Relaxed structures: Mg2ZnN2

Biaxial strain was applied to Mg2ZnN2 in the (100) plane. Positive strain is tensile. Indices refer to the conventional cell of the ordered crystal (I4/mmm). The atoms and the rest of the lattice relaxed, so that the only stress is the imposed one.

Mg2ZnN2 (I4/mmm), relaxed in LDA (SIESTA):
{"group": "I4/mmm", "cell": {"a": 3.094, "c": 12.077}, "sites": [["Mg", "4e", 0, 0, 0.3293], ["N", "4e", 0, 0, 0.1506], ["Zn", "2a", 0, 0, 0]]}

Mg2ZnN2 (I4/mmm), -1.2% biaxial strain in the (100) plane, relaxed in r2SCAN (VASP):
{"group": "Immm", "cell": {"a": 3.083, "b": 3.13, "c": 12.014}, "sites": [["Mg", "4i", 0, 0, 0.3279], ["N", "4i", 0, 0, 0.1514], ["Zn", "2a", 0, 0, 0]]}

Mg2ZnN2 (I4/mmm), -1.2% biaxial strain in the (100) plane, relaxed in PBEsol (Quantum ESPRESSO):
{"group": "Immm", "cell": {"a": 3.088, "b": 3.137, "c": 11.979}, "sites": [["Mg", "4i", 0, 0, 0.3285], ["N", "4i", 0, 0, 0.1512], ["Zn", "2a", 0, 0, 0]]}

Mg2ZnN2 (I4/mmm), -1.2% biaxial strain in the (100) plane, relaxed in LDA (SIESTA):
{"group": "Immm", "cell": {"a": 3.057, "b": 3.105, "c": 11.93}, "sites": [["Mg", "4i", 0, 0, 0.3296], ["N", "4i", 0, 0, 0.1513], ["Zn", "2a", 0, 0, 0]]}

Mg2ZnN2 (I4/mmm), -2.4% biaxial strain in the (100) plane, relaxed in r2SCAN (VASP):
{"group": "Immm", "cell": {"a": 3.046, "b": 3.141, "c": 11.868}, "sites": [["Mg", "4i", 0, 0, 0.3283], ["N", "4i", 0, 0, 0.1521], ["Zn", "2a", 0, 0, 0]]}

Mg2ZnN2 (I4/mmm), -2.4% biaxial strain in the (100) plane, relaxed in PBEsol (Quantum ESPRESSO):
{"group": "Immm", "cell": {"a": 3.051, "b": 3.149, "c": 11.834}, "sites": [["Mg", "4i", 0, 0, 0.329], ["N", "4i", 0, 0, 0.1519], ["Zn", "2a", 0, 0, 0]]}

Mg2ZnN2 (I4/mmm), -2.4% biaxial strain in the (100) plane, relaxed in LDA (SIESTA):
{"group": "Immm", "cell": {"a": 3.02, "b": 3.117, "c": 11.785}, "sites": [["Mg", "4i", 0, 0, 0.33], ["N", "4i", 0, 0, 0.152], ["Zn", "2a", 0, 0, 0]]}

Mg2ZnN2 (I4/mmm), -3.6% biaxial strain in the (100) plane, relaxed in r2SCAN (VASP):
{"group": "Immm", "cell": {"a": 3.008, "b": 3.154, "c": 11.722}, "sites": [["Mg", "4i", 0, 0, 0.3289], ["N", "4i", 0, 0, 0.1527], ["Zn", "2a", 0, 0, 0]]}

Mg2ZnN2 (I4/mmm), -3.6% biaxial strain in the (100) plane, relaxed in PBEsol (Quantum ESPRESSO):
{"group": "Immm", "cell": {"a": 3.013, "b": 3.163, "c": 11.688}, "sites": [["Mg", "4i", 0, 0, 0.3296], ["N", "4i", 0, 0, 0.1527], ["Zn", "2a", 0, 0, 0]]}

Mg2ZnN2 (I4/mmm), -3.6% biaxial strain in the (100) plane, relaxed in LDA (SIESTA):
{"group": "Immm", "cell": {"a": 2.983, "b": 3.131, "c": 11.64}, "sites": [["Mg", "4i", 0, 0, 0.3306], ["N", "4i", 0, 0, 0.1528], ["Zn", "2a", 0, 0, 0]]}

Mg2ZnN2 (I4/mmm), -3.6% biaxial strain in the (100) plane, other dimensions held, relaxed in r2SCAN (VASP):
{"group": "Immm", "cell": {"a": 3.008, "b": 3.121, "c": 11.722}, "sites": [["Mg", "4i", 0, 0, 0.3289], ["N", "4i", 0, 0, 0.1527], ["Zn", "2a", 0, 0, 0]]}

Mg2ZnN2 (I4/mmm), -3.6% biaxial strain in the (100) plane, other dimensions held, relaxed in PBEsol (Quantum ESPRESSO):
{"group": "Immm", "cell": {"a": 3.013, "b": 3.126, "c": 11.688}, "sites": [["Mg", "4i", 0, 0, 0.3296], ["N", "4i", 0, 0, 0.1526], ["Zn", "2a", 0, 0, 0]]}

Mg2ZnN2 (I4/mmm), -3.6% biaxial strain in the (100) plane, other dimensions held, relaxed in LDA (SIESTA):
{"group": "Immm", "cell": {"a": 2.983, "b": 3.094, "c": 11.64}, "sites": [["Mg", "4i", 0, 0, 0.3306], ["N", "4i", 0, 0, 0.1527], ["Zn", "2a", 0, 0, 0]]}
